Relaxed structures: Ti5C3P2

In Ti5C3P2, one C atom in 12 (site 1 of 2) was replaced by B, O or Si. All runs used one cell of 40 atoms, in which the atoms and the lattice relaxed.

Ti5C3P2 (R-3m), relaxed in r2SCAN+D3(BJ)-ATM:
{"group": "R-3m", "cell": {"a": 3.161, "c": 41.521}, "sites": [["C", "3b", 0, 0, 0.5], ["C", "6c", 0, 0, 0.3636], ["P", "6c", 0, 0, 0.098], ["Ti", "3a", 0, 0, 0], ["Ti", "6c", 0, 0, 0.1947], ["Ti", "6c", 0, 0, 0.2765]]}

B substituting for C (site 1 of 2) in Ti5C3P2 (R-3m), 1 in 12, relaxed in r2SCAN:
{"group": "R-3m", "cell": {"a": 6.361, "c": 41.662}, "sites": [["B", "3b", 0, 0, 0.5], ["C", "6c", 0, 0, 0.3636], ["C", "9d", 0, 0.5, 0.5], ["C", "18h", 0.0001, 0.5001, 0.6364], ["P", "6c", 0, 0, 0.0977], ["P", "18h", 0.0005, 0.5003, 0.9022], ["Ti", "3a", 0, 0, 0], ["Ti", "6c", 0, 0, 0.1947], ["Ti", "6c", 0, 0, 0.2767], ["Ti", "9e", 0, 0.5, 0], ["Ti", "18h", 0.0005, 0.5003, 0.2766], ["Ti", "18h", 0.0048, 0.5024, 0.8046]]}

B substituting for C (site 1 of 2) in Ti5C3P2 (R-3m), 1 in 12, relaxed in PBEsol:
{"group": "R-3m", "cell": {"a": 6.262, "c": 41.788}, "sites": [["B", "3a", 0, 0, 0], ["C", "6c", 0, 0, 0.1367], ["C", "9e", 0, 0.5, 0], ["C", "18h", 0.0001, 0.5001, 0.1368], ["P", "6c", 0, 0, 0.4024], ["P", "18h", 0.0005, 0.5002, 0.4023], ["Ti", "3b", 0, 0, 0.5], ["Ti", "6c", 0, 0, 0.2228], ["Ti", "6c", 0, 0, 0.3057], ["Ti", "9d", 0, 0.5, 0.5], ["Ti", "18h", 0.0005, 0.5002, 0.7771], ["Ti", "18h", 0.0054, 0.5027, 0.3049]]}

B substituting for C (site 1 of 2) in Ti5C3P2 (R-3m), 1 in 12, relaxed in r2SCAN+D3(BJ)-ATM:
{"group": "R-3m", "cell": {"a": 6.338, "c": 41.566}, "sites": [["B", "3a", 0, 0, 0], ["C", "6c", 0, 0, 0.1364], ["C", "9e", 0, 0.5, 0], ["C", "18h", 0.0001, 0.5001, 0.1364], ["P", "6c", 0, 0, 0.4023], ["P", "18h", 0.0005, 0.5002, 0.4022], ["Ti", "3b", 0, 0, 0.5], ["Ti", "6c", 0, 0, 0.2233], ["Ti", "6c", 0, 0, 0.3053], ["Ti", "9d", 0, 0.5, 0.5], ["Ti", "18h", 0.0005, 0.5003, 0.7766], ["Ti", "18h", 0.0048, 0.5024, 0.3046]]}

B substituting for C (site 1 of 2) in Ti5C3P2 (R-3m), 1 in 12, relaxed in HSE06:
{"group": "R-3m", "cell": {"a": 6.325, "c": 41.397}, "sites": [["B", "3a", 0, 0, 0], ["C", "6c", 0, 0, 0.1364], ["C", "9e", 0, 0.5, 0], ["C", "18h", 0.0001, 0.5001, 0.1364], ["P", "6c", 0, 0, 0.4023], ["P", "18h", 0.0006, 0.5003, 0.4022], ["Ti", "3b", 0, 0, 0.5], ["Ti", "6c", 0, 0, 0.2233], ["Ti", "6c", 0, 0, 0.3053], ["Ti", "9d", 0, 0.5, 0.5], ["Ti", "18h", 0.0005, 0.5003, 0.7766], ["Ti", "18h", 0.0048, 0.5024, 0.3046]]}

O substituting for C (site 1 of 2) in Ti5C3P2 (R-3m), 1 in 12, relaxed in r2SCAN:
{"group": "R-3m", "cell": {"a": 6.34, "c": 41.552}, "sites": [["C", "6c", 0, 0, 0.1364], ["C", "9e", 0, 0.5, 0], ["C", "18h", 0.0002, 0.5001, 0.8637], ["O", "3a", 0, 0, 0], ["P", "6c", 0, 0, 0.4016], ["P", "18h", 0.0022, 0.5011, 0.5983], ["Ti", "3b", 0, 0, 0.5], ["Ti", "6c", 0, 0, 0.2237], ["Ti", "6c", 0, 0, 0.3051], ["Ti", "9d", 0, 0.5, 0.5], ["Ti", "18h", 0.0001, 0.5001, 0.7766], ["Ti", "18h", 0.0067, 0.5034, 0.3054]]}

O substituting for C (site 1 of 2) in Ti5C3P2 (R-3m), 1 in 12, relaxed in PBEsol:
{"group": "R-3m", "cell": {"a": 6.25, "c": 41.589}, "sites": [["C", "6c", 0, 0, 0.1367], ["C", "9e", 0, 0.5, 0], ["C", "18h", 0.0003, 0.5001, 0.8634], ["O", "3a", 0, 0, 0], ["P", "6c", 0, 0, 0.4018], ["P", "18h", 0.0021, 0.5011, 0.598], ["Ti", "3b", 0, 0, 0.5], ["Ti", "6c", 0, 0, 0.2234], ["Ti", "6c", 0, 0, 0.3054], ["Ti", "9d", 0, 0.5, 0.5], ["Ti", "18h", 0.0002, 0.5001, 0.2232], ["Ti", "18h", 0.0052, 0.5026, 0.3057]]}

O substituting for C (site 1 of 2) in Ti5C3P2 (R-3m), 1 in 12, relaxed in r2SCAN+D3(BJ)-ATM:
{"group": "R-3m", "cell": {"a": 6.318, "c": 41.452}, "sites": [["C", "6c", 0, 0, 0.3636], ["C", "9d", 0, 0.5, 0.5], ["C", "18h", 0.0002, 0.5001, 0.3637], ["O", "3b", 0, 0, 0.5], ["P", "6c", 0, 0, 0.0984], ["P", "18h", 0.0022, 0.5011, 0.0983], ["Ti", "3a", 0, 0, 0], ["Ti", "6c", 0, 0, 0.1949], ["Ti", "6c", 0, 0, 0.2762], ["Ti", "9e", 0, 0.5, 0], ["Ti", "18h", 0.0001, 0.5001, 0.2765], ["Ti", "18h", 0.0065, 0.5032, 0.8054]]}

O substituting for C (site 1 of 2) in Ti5C3P2 (R-3m), 1 in 12, relaxed in HSE06:
{"group": "R-3m", "cell": {"a": 6.295, "c": 41.366}, "sites": [["C", "6c", 0, 0, 0.3636], ["C", "9d", 0, 0.5, 0.5], ["C", "18h", 0.0002, 0.5001, 0.3637], ["O", "3b", 0, 0, 0.5], ["P", "6c", 0, 0, 0.0984], ["P", "18h", 0.0021, 0.5011, 0.0982], ["Ti", "3a", 0, 0, 0], ["Ti", "6c", 0, 0, 0.1948], ["Ti", "6c", 0, 0, 0.2762], ["Ti", "9e", 0, 0.5, 0], ["Ti", "18h", 0, 0.5, 0.2766], ["Ti", "18h", 0.0068, 0.5034, 0.8055]]}

Si substituting for C (site 1 of 2) in Ti5C3P2 (R-3m), 1 in 12, relaxed in r2SCAN:
{"group": "R-3m", "cell": {"a": 6.424, "c": 41.686}, "sites": [["C", "6c", 0, 0, 0.1365], ["C", "9e", 0, 0.5, 0], ["C", "18h", 0, 0.5, 0.1365], ["P", "6c", 0, 0, 0.404], ["P", "18h", 0.0013, 0.5007, 0.4025], ["Si", "3a", 0, 0, 0], ["Ti", "3b", 0, 0, 0.5], ["Ti", "6c", 0, 0, 0.2229], ["Ti", "6c", 0, 0, 0.3051], ["Ti", "9d", 0, 0.5, 0.5], ["Ti", "18h", 0.0023, 0.5011, 0.777], ["Ti", "18h", 0.0219, 0.5109, 0.303]]}

Si substituting for C (site 1 of 2) in Ti5C3P2 (R-3m), 1 in 12, relaxed in PBEsol:
{"group": "R-3m", "cell": {"a": 6.339, "c": 41.643}, "sites": [["C", "6c", 0, 0, 0.1368], ["C", "9e", 0, 0.5, 0], ["C", "18h", 0.0001, 0.5, 0.1368], ["P", "6c", 0, 0, 0.4042], ["P", "18h", 0.0014, 0.5007, 0.4026], ["Si", "3a", 0, 0, 0], ["Ti", "3b", 0, 0, 0.5], ["Ti", "6c", 0, 0, 0.2226], ["Ti", "6c", 0, 0, 0.3054], ["Ti", "9d", 0, 0.5, 0.5], ["Ti", "18h", 0.0022, 0.5011, 0.7773], ["Ti", "18h", 0.0225, 0.5113, 0.303]]}

Si substituting for C (site 1 of 2) in Ti5C3P2 (R-3m), 1 in 12, relaxed in r2SCAN+D3(BJ)-ATM:
{"group": "R-3m", "cell": {"a": 6.401, "c": 41.575}, "sites": [["C", "6c", 0, 0, 0.3635], ["C", "9d", 0, 0.5, 0.5], ["C", "18h", 0, 0.5, 0.6365], ["P", "6c", 0, 0, 0.096], ["P", "18h", 0.0012, 0.5006, 0.9025], ["Si", "3b", 0, 0, 0.5], ["Ti", "3a", 0, 0, 0], ["Ti", "6c", 0, 0, 0.1949], ["Ti", "6c", 0, 0, 0.277], ["Ti", "9e", 0, 0.5, 0], ["Ti", "18h", 0.0023, 0.5011, 0.277], ["Ti", "18h", 0.0218, 0.5109, 0.803]]}

Si substituting for C (site 1 of 2) in Ti5C3P2 (R-3m), 1 in 12, relaxed in HSE06:
{"group": "R-3m", "cell": {"a": 6.383, "c": 41.457}, "sites": [["C", "6c", 0, 0, 0.3635], ["C", "9d", 0, 0.5, 0.5], ["C", "18h", 0, 0.5, 0.6365], ["P", "6c", 0, 0, 0.096], ["P", "18h", 0.0014, 0.5007, 0.9025], ["Si", "3b", 0, 0, 0.5], ["Ti", "3a", 0, 0, 0], ["Ti", "6c", 0, 0, 0.1949], ["Ti", "6c", 0, 0, 0.277], ["Ti", "9e", 0, 0.5, 0], ["Ti", "18h", 0.0023, 0.5012, 0.277], ["Ti", "18h", 0.0219, 0.5109, 0.803]]}
